Relaxed structures: amorphous Si59K30Mg11 oxide

A learned potential made each cell by melting and quenching, and DFT then relaxed it at 0 K.

A cell of the glass, with its volume free (K12Mg5O59Si24), relaxed in r2SCAN+rVV10:
100
Lattice="11.5909 0 0 0 11.5909 0 0 0 11.5909" pbc="T T T"
O 0.446 7.906 0.079
O 4.521 1.776 0.155
O 7.699 7.904 0.293
O 3.133 8.243 0.324
O 9.598 3.522 0.433
O 0.051 1.739 0.541
Mg 10.051 7.815 0.484
O 9.224 0.745 0.662
Si 10.135 2.103 0.944
O 5.443 9.05 0.997
Si 5.687 5.324 1.271
O 11.124 5.398 1.449
O 1.896 4.177 1.523
Si 4.21 8.087 1.502
Si 4.85 2.28 1.655
O 4.974 3.913 1.711
O 7.175 5.433 1.829
O 4.735 6.58 1.859
K 1.962 11.292 2.134
Si 9.444 0.305 2.242
O 6.241 1.601 2.178
Si 0.934 5.171 2.265
O 9.905 8.285 2.352
O 1.69 6.632 2.503
O 9.995 1.863 2.606
O 10.626 10.864 2.564
O 3.708 1.771 2.693
O 3.392 8.617 2.826
O 8.114 11.465 3.003
K 7.42 8.601 3.056
O 0.763 9.118 3.089
Si 1.909 8.021 3.277
Si 10.688 9.32 3.276
Si 6.629 0.514 3.353
K 9.09 4.468 3.546
O 5.694 10.904 3.674
O 0.387 4.754 3.756
K 4.212 4.972 4.016
Si 3.246 1.796 4.281
O 2.29 3.1 4.358
O 7.02 1.472 4.683
O 2.568 0.468 4.773
O 10.203 9.447 4.782
O 2.032 7.767 4.869
K 11.432 0.89 4.956
Si 1.131 4.03 5.028
O 4.575 2.278 5.152
O 6.526 4.146 5.199
Si 6.12 2.548 5.482
K 4.353 10.108 5.61
O 2.08 5.23 5.693
O 0.159 3.302 5.991
Si 2.465 6.736 6.01
O 4.123 6.839 6.103
K 8.327 11.007 6.12
Si 6.939 4.354 6.861
O 6.518 2.713 7.075
K 10.638 8.267 7.074
O 10.285 0.744 7.185
O 8.372 4.819 7.198
Si 5.088 6.727 7.43
O 1.784 7.24 7.387
K 2.19 0.355 7.536
O 5.693 5.238 7.537
O 6.246 7.835 7.481
O 3.327 9.447 7.832
O 6.261 10.477 7.834
K 10.469 3.48 8.137
Si 2.758 8.116 8.388
Si 6.594 9.102 8.506
Si 10.608 0.089 8.577
O 11.436 10.294 8.605
O 4.005 6.941 8.673
O 8.204 9.032 8.932
K 6.708 1.093 9.216
O 4.097 1.203 9.193
O 9.161 11.463 9.406
O 11.468 1.185 9.524
O 1.897 8.336 9.737
O 5.845 8.678 9.962
Si 8.758 10.068 10.129
O 3.686 3.773 10.167
Mg 4.195 5.573 10.157
Si 3.689 2.184 10.341
K 3.852 10.498 10.305
Mg 0.266 9.587 10.4
O 0.048 4.359 10.547
O 2.078 2.038 10.752
Si 0.801 1.033 10.855
O 2.427 6.006 10.894
O 9.967 9.413 10.923
O 9.56 6.031 11.148
O 7.412 10.354 11.087
O 1.253 11.121 11.141
Mg 1.868 4.118 11.165
Si 1.884 7.467 11.17
O 5.794 5.566 11.251
Si 6.61 8.946 11.404
Si 10.561 4.851 11.584
Mg 7.725 6.026 11.586

A cell of the glass, with its volume free (K12Mg4O58Si24), relaxed in r2SCAN+rVV10:
98
Lattice="11.6406 0 0 0 11.6406 0 0 0 11.6406" pbc="T T T"
Si 2.168 10.977 0.036
O 6.686 2.986 0.188
Mg 7.917 10.991 0.25
O 5.943 11.109 0.544
O 3.282 0.397 0.556
O 9.233 2.461 0.622
Si 0.644 8.877 0.968
O 8.804 7.046 1.238
Si 4.727 0.148 1.299
Si 9.337 8.521 1.254
O 1.467 10.27 1.326
O 1.686 7.671 1.408
Mg 2.195 3.977 1.571
Si 6.201 2.733 1.72
O 4.978 1.678 1.827
O 4.431 8.329 1.764
O 10.918 8.608 1.796
O 9.043 0.157 1.897
O 0.395 3.395 1.931
Si 8.934 1.791 2.056
Si 3.001 7.614 2.302
O 7.432 2.076 2.538
O 3.284 6.033 2.5
O 8.59 9.407 2.467
O 5.778 4.036 2.6
O 4.358 10.919 2.672
K 10.347 5.798 2.852
Si 4.409 9.351 3.114
O 9.907 2.36 3.173
Si 11.51 2.654 3.233
K 7.068 7.309 3.181
Si 9.033 10.773 3.245
O 2.799 3.715 3.405
O 0.55 1.209 3.529
O 3.001 8.605 3.616
Si 3.211 5.153 3.906
O 10.526 10.758 3.873
K 3.114 1.246 4.091
Si 5.913 4.212 4.24
O 5.507 9.232 4.249
O 7.986 11.221 4.324
O 7.259 5.024 4.515
Si 0.153 11.572 4.517
O 11.554 3.616 4.56
O 4.663 5.219 4.652
Mg 6.211 10.96 4.728
O 2.118 6.032 4.766
O 1.377 10.681 4.856
O 5.795 2.814 5.016
O 9.032 6.861 5.07
O 5.019 0.409 5.706
Si 8.219 5.668 5.741
O 11.231 0.678 5.912
Si 10.835 4.067 5.935
O 9.281 4.367 5.964
K 10.857 8.508 6.04
K 3.256 9.883 6.163
Si 5.559 1.806 6.325
O 0.011 5.422 6.332
Si 1.6 5.729 6.273
O 1.882 1.972 6.607
O 2.553 4.509 6.719
Si 0.347 1.605 6.99
O 4.333 2.603 7.136
O 11.12 2.982 7.12
O 7.383 5.853 7.085
O 1.74 7.034 7.211
K 4.856 6.777 7.267
O 6.714 1.656 7.379
Si 2.829 3.058 7.398
K 9.015 1.089 8.144
O 0.349 1.014 8.481
O 4.273 9.326 8.532
O 1.745 10.341 8.571
K 6.277 3.983 8.704
K 9.564 5.38 8.742
Si 1.127 7.003 8.805
O 11.245 7.498 8.805
O 2.484 3.182 8.968
O 10.707 10.542 9.084
Si 0.497 11.2 9.231
Si 2.889 9.373 9.29
K 5.473 0.11 9.359
O 4.039 5.332 9.449
O 1.305 5.473 9.354
O 2.29 7.88 9.516
O 8.563 3.326 9.85
Si 2.68 4.617 9.859
Mg 10.469 8.909 10.031
O 1.06 0.058 10.718
O 7.89 0.847 10.673
K 0.034 2.769 10.829
O 3.091 9.951 10.813
K 4.777 7.388 10.875
Si 8.086 2.406 11.034
O 0.38 8.892 11.072
O 2.425 4.204 11.385
O 9.087 9.382 11.509

A cell of the glass, with its volume free (K12Mg4O58Si24), relaxed in r2SCAN+rVV10:
98
Lattice="11.4636 0 0 0 11.4636 0 0 0 11.4636" pbc="T T T"
O 7.449 8.257 0.206
O 1.972 3.867 0.609
K 0.281 8.452 0.595
O 2.481 0.288 0.75
Si 1.796 5.475 0.83
O 3.33 6.066 0.788
O 2.973 8.734 0.891
O 5.629 10.125 0.95
Si 6.407 8.762 1.303
K 11.347 0.466 1.41
Si 3.722 7.481 1.508
Mg 3.72 10.43 1.487
O 5.336 7.561 1.6
O 1.195 5.801 2.365
O 7.296 9.019 2.629
K 2.264 2.308 2.729
K 9.055 4.823 2.7
O 11.071 2.644 2.787
K 6.597 0.683 2.987
O 3.251 7.226 3.067
O 4.718 2.707 3.302
O 4.116 10.737 3.322
Si 1.753 6.811 3.512
O 0.877 8.198 3.592
O 10.172 0.335 3.785
Si 10.193 2.03 3.942
K 4.936 5.311 3.864
O 8.661 2.48 3.991
Si 7.488 8.785 4.198
O 8.238 7.363 4.425
O 1.793 10.577 4.57
O 8.31 10.094 4.657
Si 3.392 11.044 4.69
Si 4.579 2.403 4.882
O 7.296 4.901 4.911
O 6.057 8.765 4.933
Si 0.897 9.265 4.861
O 1.812 6.163 5.008
Si 9.719 10.788 4.976
O 3.416 1.139 5.126
O 10.831 9.64 5.13
O 5.993 1.793 5.438
Mg 7.459 3.01 5.382
O 10.869 2.242 5.487
Si 8.034 6.158 5.538
O 4.018 3.637 5.744
O 3.898 7.506 5.69
O 9.543 5.695 5.993
Si 4.866 8.763 6.009
O 4.046 10.166 5.96
Si 2.393 7.131 6.237
O 1.496 8.5 6.153
O 9.575 0.168 6.347
K 1.594 3.703 6.659
O 7.149 6.793 6.745
Si 10.084 1.644 6.785
O 8.797 2.645 7.052
O 7.921 9.252 7.414
O 5.406 8.511 7.531
Si 9.959 5.756 7.581
K 5.365 0.916 7.742
K 4.76 5.121 7.746
O 2.464 6.592 7.696
Si 6.948 7.991 7.84
O 9.787 7.344 7.912
O 11.117 1.53 8.038
O 11.352 5.197 8.066
O 6.549 3.334 8.345
Si 8.108 3.452 8.378
O 8.76 4.934 8.363
O 8.443 0.35 8.692
Si 8.213 10.179 8.748
K 2.751 9.21 8.916
Mg 1.24 6.141 9.178
O 7.098 7.258 9.275
Si 10.294 8.103 9.258
O 9.647 9.611 9.308
O 0.404 8.063 9.428
O 2.478 4.56 9.484
O 6.855 9.993 9.533
Si 0.108 1.315 9.587
O 8.764 2.737 9.706
O 1.409 0.329 9.772
Si 8.671 1.158 10.109
O 4.121 11.287 10.136
O 0.594 2.745 10.183
O 3.17 2.202 10.449
O 10.278 0.84 10.493
Si 2.083 3.414 10.478
O 9.516 7.292 10.481
Si 2.834 0.607 10.678
Si 7.891 7.005 10.716
K 10.144 4.63 10.823
Mg 6.003 11.073 10.787
K 5.906 3.716 11.065
O 7.524 0.884 11.175
O 0.82 6.076 11.214
O 7.689 5.586 11.381

A cell of the glass, with its volume free (K12Mg5O59Si24), relaxed in r2SCAN+rVV10:
100
Lattice="11.4968 0 0 0 11.4968 0 0 0 11.4968" pbc="T T T"
O 4.536 3.231 0.116
O 8.032 6.275 0.082
O 9.23 9.705 0.073
Si 5.436 4.547 0.482
O 9.601 4.146 0.624
O 0.541 6.177 0.635
Si 0.565 7.76 0.576
O 2.051 8.325 0.926
O 1.481 1.689 1.046
O 6.939 4.083 1.024
Si 8.324 4.985 1.038
O 4.541 5.441 1.4
Si 10.073 9.777 1.417
O 10.785 11.237 1.363
O 11.04 8.477 1.645
K 2.249 4.133 1.919
K 9.231 1.97 2.142
O 4.307 8.929 2.066
Mg 0.962 0.35 2.268
Si 2.747 8.957 2.323
K 6.443 10.042 2.401
O 8.439 5.622 2.533
O 2.054 10.35 2.699
O 9.202 9.692 2.823
K 5.35 6.809 3.266
O 2.34 7.852 3.554
O 8.069 0.114 4.039
O 0.935 1.428 3.973
Si 8.425 5.484 4.112
Si 9.26 10.503 4.219
K 11.23 7.845 4.277
K 3.22 0.456 4.573
O 7.07 4.71 4.604
O 9.751 4.692 4.618
O 10.659 11.166 4.564
O 8.391 6.993 4.672
O 6.768 2.119 5.028
O 5.672 11.144 4.956
Si 2.983 7.858 5.068
O 6.406 8.68 5.084
O 3.848 9.279 5.125
Si 7.007 0.529 5.214
Si 11.445 1.023 5.159
O 10.21 2.158 5.2
O 3.814 6.566 5.447
O 8.971 9.388 5.365
Si 7.871 8.228 5.578
Si 6.967 3.565 5.763
Si 9.893 3.587 5.842
Si 5.277 9.725 5.775
O 1.706 8.055 6.092
K 2.794 4.263 6.426
O 8.407 3.603 6.532
O 7.714 0.047 6.57
O 0.521 0.759 6.631
O 5.72 3.841 6.748
O 4.199 1.636 6.799
O 11.052 4.061 6.863
O 7.775 7.798 7.119
O 9.918 6.367 7.289
O 5.256 9.789 7.325
Si 5.226 2.481 7.629
O 1.042 6.037 7.674
Si 1.518 7.649 7.681
K 5.131 7.144 7.763
Si 11.075 5.349 7.905
Si 7.86 0.714 8.048
O 6.69 1.868 8.05
O 0.173 8.513 8.03
K 2.967 11.04 7.976
Si 8.768 7.072 8.179
O 9.292 1.338 8.273
Mg 11.112 0.733 8.36
O 2.757 7.861 8.628
O 4.577 3.095 9
O 7.835 6.003 8.973
O 9.327 8.236 9.19
O 7.449 11.152 9.237
O 10.668 10.546 9.345
O 10.664 5.004 9.374
Si 10.847 8.968 9.351
K 8.495 3.406 9.643
O 6.47 7.897 10.134
O 0.185 1.347 10.178
O 2.901 1.521 10.311
Si 6.986 6.423 10.338
Si 4.364 2.216 10.368
Mg 7.752 9.328 10.374
O 5.572 1.152 10.478
O 5.81 5.306 10.526
K 2.838 5.892 10.528
O 0.142 8.326 10.6
Si 6.952 0.31 10.749
Mg 10.112 0.182 10.939
O 1.373 3.676 10.856
K 4.254 9.224 10.898
Si 1.419 2.066 10.989
Mg 11.248 4.706 11.168
O 8.265 1.101 11.251
O 6.539 10.462 11.479

A cell of the glass, with its volume free (K12Mg4O58Si24), relaxed in r2SCAN+rVV10:
98
Lattice="11.4884 0 0 0 11.4884 0 0 0 11.4884" pbc="T T T"
Si 1.385 6.648 0.087
O 2.383 5.392 0.277
O 5.576 11.391 0.415
Si 9.82 11.342 0.593
Si 10.193 5.272 0.661
O 1.991 7.973 0.745
Si 3.553 4.499 0.948
O 0.013 6.235 0.861
K 6.197 7.729 1.045
Mg 3.774 11.201 1.127
O 11.137 10.674 1.293
O 2.854 3.132 1.488
O 9.007 6.062 1.489
K 5.64 2.287 1.569
O 10.524 3.946 1.655
O 4.225 9.228 1.686
O 8.126 2.509 1.926
Si 2.741 8.76 1.949
O 8.727 11.377 1.86
O 2.023 10.225 2.09
O 1.151 1.199 2.236
O 4.234 5.207 2.234
Si 0.712 11.129 2.396
Si 9.429 3.245 2.615
O 3.744 0.955 2.721
Si 2.529 2.017 2.71
O 6.735 5.761 2.679
Si 8.379 1.085 2.88
Si 8.312 5.873 2.939
O 2.483 7.871 3.29
Si 5.322 5.367 3.441
O 9.776 1.907 3.502
O 8.909 4.479 3.579
K 0.242 5.993 3.595
O 8.651 7.105 3.914
O 0.208 10.831 3.902
O 7.292 0.819 3.984
O 2.219 2.735 4.096
O 4.837 6.804 4.102
K 5.225 10.295 4.09
O 5.551 4.202 4.466
Si 3.26 7.066 4.477
O 10.684 8.529 4.741
O 2.46 5.774 4.859
Si 11.331 9.962 5.25
K 4.502 1.867 5.346
Si 9.477 7.567 5.261
K 0.098 1.567 5.525
Mg 2.005 4.044 5.498
K 7.692 3.191 5.635
O 3.422 8.064 5.761
O 0.082 4.101 5.93
O 10.13 6.235 5.855
O 1.313 9.619 5.92
O 8.472 8.353 6.233
O 10.451 10.784 6.257
K 7.796 11.041 6.391
K 5.309 6.019 6.722
O 4.985 11.086 6.68
Si 10.547 4.952 6.832
Si 2.313 8.686 6.76
O 3.165 3.451 6.908
O 9.235 4.267 7.464
O 1.424 7.57 7.526
O 6.448 8.046 7.822
Si 8.04 8.171 7.846
O 3.13 9.473 7.896
Si 4.116 10.793 7.96
O 11.349 5.577 8.131
O 3.115 0.519 8.428
Si 3.294 3.962 8.397
O 8.932 7.079 8.54
O 8.516 9.645 8.515
O 2.444 5.34 8.591
Si 1.196 6.329 8.551
O 4.818 4.411 8.756
K 11.159 9.557 8.823
Mg 8.774 5.311 9.176
O 4.98 10.375 9.359
O 2.8 2.873 9.529
Mg 5.559 8.339 9.493
Si 3.415 1.375 9.803
O 5.085 1.451 9.827
O 7.329 0.036 9.879
O 7.043 4.87 10.01
O 1.036 6.98 10.035
Si 8.051 10.033 10.043
Si 5.475 5.134 10.107
O 5.001 6.663 10.245
Si 5.751 0.03 10.343
K 8.147 2.543 10.471
O 7.008 8.988 10.592
O 9.892 4.785 10.7
O 9.371 10.202 10.978
O 2.86 0.698 11.128
K 0.684 2.572 11.261
O 10.064 1.252 11.433
O 4.761 4.261 11.381

A cell of the glass, with its volume free (K12Mg5O57Si23), relaxed in r2SCAN+rVV10:
97
Lattice="11.6318 0 0 0 11.6318 0 0 0 11.6318" pbc="T T T"
O 8.81 4.588 0.03
O 2.687 11.349 0.129
Si 10.624 10.434 0.184
O 9.212 11.337 0.187
K 0.137 6.992 0.322
O 1.617 2.105 0.439
O 2.308 4.623 0.354
Si 9.798 3.432 0.454
O 11.341 3.924 0.587
Si 1.378 0.521 0.686
K 6.419 5.775 0.702
Si 1.262 3.626 0.977
O 6.66 3.406 1.707
O 6.457 8.257 1.685
O 10.899 10.081 1.75
O 9.309 2.802 1.942
O 1.109 0.295 2.245
K 4.273 10.427 2.182
O 5.084 1.239 2.503
O 1.333 3.749 2.619
Si 8.016 3.44 2.663
Si 5.792 2.553 2.894
O 0.805 6.473 2.893
O 1.62 9.504 2.93
Si 0.402 10.545 2.881
K 8.918 0.084 3.055
Si 6.355 7.784 3.163
O 8.386 4.888 3.263
O 5.402 6.391 3.281
O 4.823 3.737 3.49
Si 1.373 5.119 3.484
O 7.255 2.482 3.8
O 2.928 5.494 3.936
O 7.799 7.361 3.876
Mg 1.502 7.947 3.931
Si 4.519 5.23 3.994
O 5.724 8.942 4.152
O 11.188 10.907 4.164
Si 8.413 5.984 4.452
O 0.616 4.797 4.912
O 9.938 6.264 4.956
O 4.885 5.261 5.579
O 3.634 8.334 5.564
K 0.842 0.74 5.722
O 7.506 5.446 5.702
Si 5.196 8.782 5.69
K 10.208 9.142 5.683
Si 10.929 5.223 5.761
O 1.122 8.344 5.789
O 10.023 3.917 6.049
O 6.073 7.549 6.318
Si 6.121 5.946 6.39
Si 2.394 9.037 6.479
O 5.389 10.057 6.627
O 2.614 10.609 6.579
K 2.573 5.846 6.796
K 6.732 2.615 6.942
O 8.563 10.949 6.923
O 9.859 1.628 7.122
O 11.461 5.882 7.139
Si 9.854 3.195 7.535
O 11.187 10.962 7.519
Si 9.787 0.046 7.67
Mg 6.922 10.509 7.706
Mg 4.051 11.252 7.709
O 5.888 5.367 7.856
O 2.589 8.335 7.974
O 11.257 3.565 8.318
O 5.794 0.522 8.359
O 8.613 3.745 8.357
Si 0.001 5.156 8.669
K 11.568 8.54 8.717
O 4.871 7.531 9.016
O 1.537 5.208 9.063
O 3.05 0.603 9.186
K 0.592 1.338 9.232
O 9.514 0.304 9.279
Si 5.681 6.116 9.333
Si 3.456 8.279 9.379
O 10.547 5.867 9.591
O 6.984 10.317 9.64
O 3.796 9.851 9.703
Mg 8.722 5.145 9.777
Si 6.309 0.111 9.87
O 7.162 6.345 9.891
O 4.717 5.195 10.23
Si 3.558 11.326 10.383
Mg 2.809 5.612 10.455
O 2.628 7.55 10.512
O 7.355 1.191 10.551
Si 8.942 0.845 10.667
O 5.042 0.144 10.918
O 10.549 9.154 10.925
O 9.793 2.166 11.064
K 7.942 8.59 11.169
O 0.149 11.572 11.423
K 4.532 2.772 11.471
